Relaxed point defects in CdZn4Te4Se (Imm2)

Each is one defect in a periodic cell, named by the atoms that it adds and removes. Nearby atoms may have rearranged, and its site needn't be the most stable one. Unless it was free, the lattice is the bulk crystal's, which may come from another functional.

One interstitial O atom (Cd8OSe8Te32Zn32), relaxed in r2SCAN+rVV10 with the lattice free:
81
Lattice="-8.5987 -0.0217 -6.1132 -8.5987 0.0217 6.1132 0 21.4212 -18.2632" pbc="T T T"
Zn -10.731 19.361 -21.097
Zn -6.448 19.361 -21.097
Cd -17.188 21.401 -18.242
Cd -8.59 21.411 -18.241
Zn -8.59 17.075 -18.027
Te -8.59 14.906 -16.561
Te -12.915 19.242 -16.498
Te -8.59 19.216 -16.497
Te -4.265 19.242 -16.498
Zn -10.746 15.025 -15.051
Zn -6.434 15.025 -15.051
Zn -10.751 19.364 -15.007
Zn -6.429 19.364 -15.007
Se -10.74 21.429 -13.687
Se -6.44 21.429 -13.687
Te -10.746 12.875 -13.541
Te -6.434 12.875 -13.541
Te -10.762 17.176 -13.51
Te -6.417 17.176 -13.51
Te -14.993 17.287 -13.367
Te -2.186 17.287 -13.367
Zn -8.59 8.414 -12.082
Zn -8.59 12.483 -12.107
Zn -8.59 17.102 -12.068
Zn -12.891 12.759 -12.025
Zn -4.288 12.759 -12.025
Zn -12.836 17.11 -11.878
Zn -4.344 17.11 -11.878
Se -8.59 10.435 -10.772
Se -12.876 10.687 -10.722
Se -4.303 10.687 -10.722
Te -8.59 6.355 -10.469
O -8.59 13.426 -10.476
Te -12.865 14.926 -10.437
Te -4.315 14.926 -10.437
Te -8.59 19.188 -10.399
Te -8.59 15.308 -10.121
Cd -15.029 10.692 -9.172
Cd -10.686 10.75 -9.207
Cd -6.493 10.75 -9.207
Cd -2.15 10.692 -9.172
Zn -10.747 6.358 -8.95
Zn -6.432 6.358 -8.95
Zn -10.845 15.191 -8.765
Zn -6.335 15.191 -8.765
Te -15.028 8.462 -7.459
Te -2.151 8.462 -7.459
Te -10.747 4.208 -7.423
Te -6.432 4.208 -7.423
Te -10.741 8.523 -7.445
Te -6.439 8.523 -7.445
Te -10.73 12.939 -7.421
Te -6.449 12.939 -7.421
Zn -12.901 4.331 -5.907
Zn -8.59 4.331 -5.912
Zn -4.278 4.331 -5.907
Zn -12.89 8.635 -5.932
Zn -8.59 8.634 -5.934
Zn -4.289 8.635 -5.932
Zn -8.59 12.795 -5.899
Se -8.59 10.71 -4.608
Te -12.896 2.192 -4.368
Te -8.59 2.181 -4.38
Te -4.284 2.192 -4.368
Te -12.9 6.474 -4.389
Te -8.59 6.473 -4.389
Te -4.279 6.474 -4.389
Zn -10.739 2.076 -2.868
Zn -6.441 2.076 -2.868
Zn -10.749 6.352 -2.877
Zn -6.43 6.352 -2.877
Zn -15.037 2.07 -2.843
Zn -2.143 2.07 -2.843
Se -10.729 0.012 -1.542
Se -6.451 0.012 -1.542
Te -10.735 4.222 -1.326
Te -6.444 4.222 -1.326
Cd -12.883 0.012 0.007
Cd -4.296 0.012 0.007
Zn -8.59 4.294 0.204
Te -8.59 2.18 1.761
